Relaxed crystal structures

Sc2TiO5 (Cmc21), relaxed in r2SCAN+U:
{"group": "Cmc2_1", "cell": {"a": 3.846, "b": 10.146, "c": 10.247}, "sites": [["Sc", "4a", 0, 0.1373, 0], ["Sc", "4a", 0, 0.1936, 0.3129], ["Ti", "4a", 0, 0.1335, 0.6227], ["O", "4a", 0, 0.0376, 0.1821], ["O", "4a", 0, 0.0536, 0.4549], ["O", "4a", 0, 0.2291, 0.8048], ["O", "4a", 0, 0.3003, 0.496], ["O", "4a", 0, 0.3147, 0.1333]]}

Sc2TiO5 (Cmcm), relaxed in r2SCAN+U:
{"group": "Cmcm", "cell": {"a": 3.873, "b": 10.259, "c": 10.073}, "sites": [["Ti", "4c", 0, 0.1784, 0.25], ["Sc", "8f", 0, 0.1416, 0.5648], ["O", "4c", 0, 0.7371, 0.25], ["O", "8f", 0, 0.0488, 0.1203], ["O", "8f", 0, 0.2992, 0.084]]}

Sc2Ti2O7 (C2/m), relaxed in r2SCAN+U:
{"group": "C2/m", "cell": {"a": 6.363, "b": 8.9, "c": 5.181, "beta": 100.34}, "sites": [["Sc", "4g", 0, 0.3125, 0], ["Ti", "4i", 0.2543, 0, 0.3945], ["O", "2c", 0, 0, 0.5], ["O", "4i", 0.4326, 0, 0.7312], ["O", "8j", 0.2285, 0.1726, 0.1991]]}

Sc2Ti2O7 (Fd-3m), relaxed in r2SCAN+U:
{"group": "Fd-3m", "origin": 2, "cell": {"a": 9.807}, "sites": [["Ti", "16c", 0, 0, 0], ["Sc", "16d", 0.5, 0.5, 0.5], ["O", "48f", 0.3375, 0.125, 0.125], ["O", "8b", 0.375, 0.375, 0.375]]}

Pb2Ti3O8 (C2/m), relaxed in r2SCAN+U:
{"group": "C2/m", "cell": {"a": 12.423, "b": 6.02, "c": 5.158, "beta": 109.76}, "sites": [["Pb", "4i", 0.2984, 0, 0.8395], ["Ti", "2a", 0, 0, 0], ["Ti", "4h", 0, 0.2582, 0.5], ["O", "4i", 0.0852, 0, 0.397], ["O", "4i", 0.4043, 0, 0.539], ["O", "8j", 0.0889, 0.2281, 0.891]]}

La4Ti3O12 (R-3), relaxed in r2SCAN+U:
{"group": "R-3", "cell": {"a": 5.568, "c": 26.22}, "sites": [["La", "6c", 0, 0, 0.1343], ["La", "6c", 0, 0, 0.2874], ["Ti", "3a", 0, 0, 0], ["Ti", "6c", 0, 0, 0.4243], ["O", "18f", -0.0009, 0.4403, 0.2921], ["O", "18f", 0.0059, 0.5706, 0.8778]]}

Sr3Ti2O7 (I4/mmm), relaxed in r2SCAN+U:
{"group": "I4/mmm", "cell": {"a": 3.905, "c": 20.359}, "sites": [["Sr", "2a", 0, 0, 0], ["Sr", "4e", 0, 0, 0.1845], ["Ti", "4e", 0, 0, 0.4024], ["O", "2b", 0, 0, 0.5], ["O", "4e", 0, 0, 0.3064], ["O", "8g", 0, 0.5, 0.0962]]}
